Relaxed crystal structures

CuZrTiO5 (P212121), relaxed in r2SCAN+U+rVV10:
{"group": "P2_12_12_1", "cell": {"a": 3.591, "b": 6.698, "c": 14.62}, "sites": [["Cu", "4a", 0.0008, 0.0947, 0.2547], ["Zr", "4a", 0.077, 0.1656, 0.9034], ["Ti", "4a", 0.0933, 0.6466, 0.9255], ["O", "4a", 0.0747, 0.3394, 0.1885], ["O", "4a", 0.0814, 0.3844, 0.0151], ["O", "4a", 0.0932, 0.8508, 0.0367], ["O", "4a", 0.1033, 0.4444, 0.839], ["O", "4a", 0.1071, 0.8679, 0.8503]]}

CuZrO3 (P21/c), relaxed in r2SCAN+U+rVV10:
{"group": "P2_1/c", "cell": {"a": 7.715, "b": 5.395, "c": 5.27, "beta": 93.66}, "sites": [["Cu", "4e", 0.0736, -0.0508, 0.7633], ["Zr", "4e", 0.356, 0.0482, 0.2421], ["O", "4e", 0.2239, 0.3464, 0.0671], ["O", "4e", 0.1243, 0.8623, 0.1332], ["O", "4e", 0.4637, 0.7622, 0.0023]]}

CuZr2O5 (P-1), relaxed in r2SCAN+U+rVV10:
{"group": "P-1", "cell": {"a": 13.071, "b": 5.256, "c": 5.353, "alpha": 90.16, "beta": 92.16, "gamma": 86.2}, "sites": [["Cu", "2i", 0.4211, 0.9126, 0.6346], ["Cu", "2i", 0.4151, 0.4548, 0.1322], ["Zr", "2i", 0.086, 0.9433, 0.7633], ["Zr", "2i", 0.0864, 0.5287, 0.2632], ["Zr", "2i", 0.3014, 0.9917, 0.1133], ["Zr", "2i", 0.3008, 0.4097, 0.6153], ["O", "2i", 0.02, 0.2386, 0.5157], ["O", "2i", 0.0204, 0.255, 0.0156], ["O", "2i", 0.1659, 0.6353, 0.6077], ["O", "2i", 0.1662, 0.8079, 0.1063], ["O", "2i", 0.2215, 0.2994, 0.2739], ["O", "2i", 0.2199, 0.1267, 0.7725], ["O", "2i", 0.364, 0.6999, 0.3717], ["O", "2i", 0.3662, 0.6848, 0.8696], ["O", "2i", 0.4107, 0.1844, 0.3829], ["O", "2i", 0.4057, 0.1915, 0.8844]]}

CuZr2O5 (P21/c), relaxed in r2SCAN+U+rVV10:
{"group": "P2_1/c", "cell": {"a": 12.995, "b": 5.226, "c": 5.389, "beta": 96.42}, "sites": [["Cu", "4e", 0.0265, 0.1985, 0.3153], ["Zr", "4e", 0.1977, 0.5443, 0.3222], ["Zr", "4e", 0.4119, 0.0428, 0.222], ["O", "4e", 0.0817, 0.7305, 0.9635], ["O", "4e", 0.1329, 0.2395, 0.0935], ["O", "4e", 0.2799, 0.6882, 0.6578], ["O", "4e", 0.3288, 0.1853, 0.8831], ["O", "4e", 0.4804, 0.7446, 0.9738]]}

Cu2Ti5O12 (P21/c), relaxed in r2SCAN+U+rVV10:
{"group": "P2_1/c", "cell": {"a": 15.228, "b": 4.777, "c": 5.382, "beta": 94.69}, "sites": [["Cu", "4e", 0.4322, 0.0138, 0.2863], ["Ti", "2a", 0, 0, 0], ["Ti", "4e", 0.1612, 0.0041, 0.3433], ["Ti", "4e", 0.3242, -0.0108, 0.7037], ["O", "4e", 0.0474, 0.314, 0.8049], ["O", "4e", 0.1141, 0.8144, 0.0349], ["O", "4e", 0.21, 0.3125, 0.1433], ["O", "4e", 0.2752, 0.8142, 0.3693], ["O", "4e", 0.3725, 0.3063, 0.482], ["O", "4e", 0.4358, 0.8414, 0.6278]]}

CuZr2O5 (P21/c), relaxed in r2SCAN+U+rVV10:
{"group": "P2_1/c", "cell": {"a": 13.274, "b": 5.218, "c": 5.374, "beta": 101.65}, "sites": [["Cu", "4e", 0.4214, 0.976, 0.7991], ["Zr", "4e", 0.0868, 0.957, 0.7986], ["Zr", "4e", 0.3023, 0.0417, 0.2392], ["O", "4e", 0.0203, 0.2427, 0.5256], ["O", "4e", 0.1675, 0.6697, 0.6686], ["O", "4e", 0.2213, 0.3297, 0.3701], ["O", "4e", 0.3641, 0.7593, 0.5153], ["O", "4e", 0.4136, 0.2414, 0.0608]]}

Cu2Ti5O12 (P21/c), relaxed in r2SCAN+U+rVV10:
{"group": "P2_1/c", "cell": {"a": 15.477, "b": 4.717, "c": 5.4, "beta": 100.71}, "sites": [["Cu", "4e", 0.4324, 0.0149, 0.6596], ["Ti", "2a", 0, 0, 0], ["Ti", "4e", 0.1611, 0.0011, 0.7589], ["Ti", "4e", 0.3226, -0.0075, 0.1728], ["O", "4e", 0.0528, 0.2891, 0.2555], ["O", "4e", 0.108, 0.7815, 0.0341], ["O", "4e", 0.2153, 0.2716, 0.5845], ["O", "4e", 0.2672, 0.7706, 0.8801], ["O", "4e", 0.3738, 0.2988, 0.4197], ["O", "4e", 0.4353, 0.8417, 0.3191]]}

Cu2Ti5O12 (P21/c), relaxed in r2SCAN+U:
{"group": "P2_1/c", "cell": {"a": 15.274, "b": 4.787, "c": 5.398, "beta": 94.87}, "sites": [["Cu", "4e", 0.4317, 0.0132, 0.2881], ["Ti", "2a", 0, 0, 0], ["Ti", "4e", 0.161, 0.0039, 0.3443], ["Ti", "4e", 0.3239, -0.0108, 0.7047], ["O", "4e", 0.0476, 0.3135, 0.804], ["O", "4e", 0.1137, 0.8137, 0.0357], ["O", "4e", 0.21, 0.3122, 0.1424], ["O", "4e", 0.2748, 0.8133, 0.3701], ["O", "4e", 0.3722, 0.3059, 0.4824], ["O", "4e", 0.4352, 0.8419, 0.6296]]}

Cu2Ti5O12 (P2/c), relaxed in r2SCAN+U+rVV10:
{"group": "P2/c", "cell": {"a": 14.479, "b": 5.441, "c": 5.423, "beta": 98.99}, "sites": [["Cu", "2f", 0.5, 0.379, 0.25], ["Cu", "2f", 0.5, 0.8782, 0.25], ["Ti", "2e", 0, 0.1337, 0.25], ["Ti", "4g", 0.1633, 0.3621, 0.5815], ["Ti", "4g", 0.326, 0.8515, 0.4162], ["O", "4g", 0.0671, 0.8757, 0.0975], ["O", "4g", 0.0958, 0.6238, 0.7372], ["O", "4g", 0.2328, 0.3852, 0.9311], ["O", "4g", 0.2565, 0.1141, 0.5761], ["O", "4g", 0.4023, 0.8819, 0.7629], ["O", "4g", 0.4177, 0.6353, 0.344]]}

Cu2Ti5O12 (P-1), relaxed in r2SCAN+U+rVV10:
{"group": "P-1", "cell": {"a": 14.481, "b": 5.532, "c": 5.367, "alpha": 90.65, "beta": 100.82, "gamma": 88.82}, "sites": [["Cu", "2i", 0.5021, 0.3785, 0.2571], ["Cu", "2i", 0.5012, 0.8698, 0.2536], ["Ti", "2i", -0.0006, 0.1319, 0.2511], ["Ti", "2i", 0.1633, 0.357, 0.593], ["Ti", "2i", 0.1629, 0.6264, 0.0956], ["Ti", "2i", 0.3238, 0.848, 0.4425], ["Ti", "2i", 0.3266, 0.1302, 0.9505], ["O", "2i", 0.0674, 0.8723, 0.1054], ["O", "2i", 0.0682, 0.1201, 0.6042], ["O", "2i", 0.0959, 0.6192, 0.7412], ["O", "2i", 0.0941, 0.3718, 0.2435], ["O", "2i", 0.2319, 0.37, 0.9522], ["O", "2i", 0.2347, 0.6001, 0.4502], ["O", "2i", 0.2564, 0.1038, 0.5931], ["O", "2i", 0.2559, 0.8649, 0.0902], ["O", "2i", 0.4054, 0.8845, 0.791], ["O", "2i", 0.3971, 0.0873, 0.2995], ["O", "2i", 0.4271, 0.6328, 0.392], ["O", "2i", 0.4225, 0.3432, 0.9155]]}
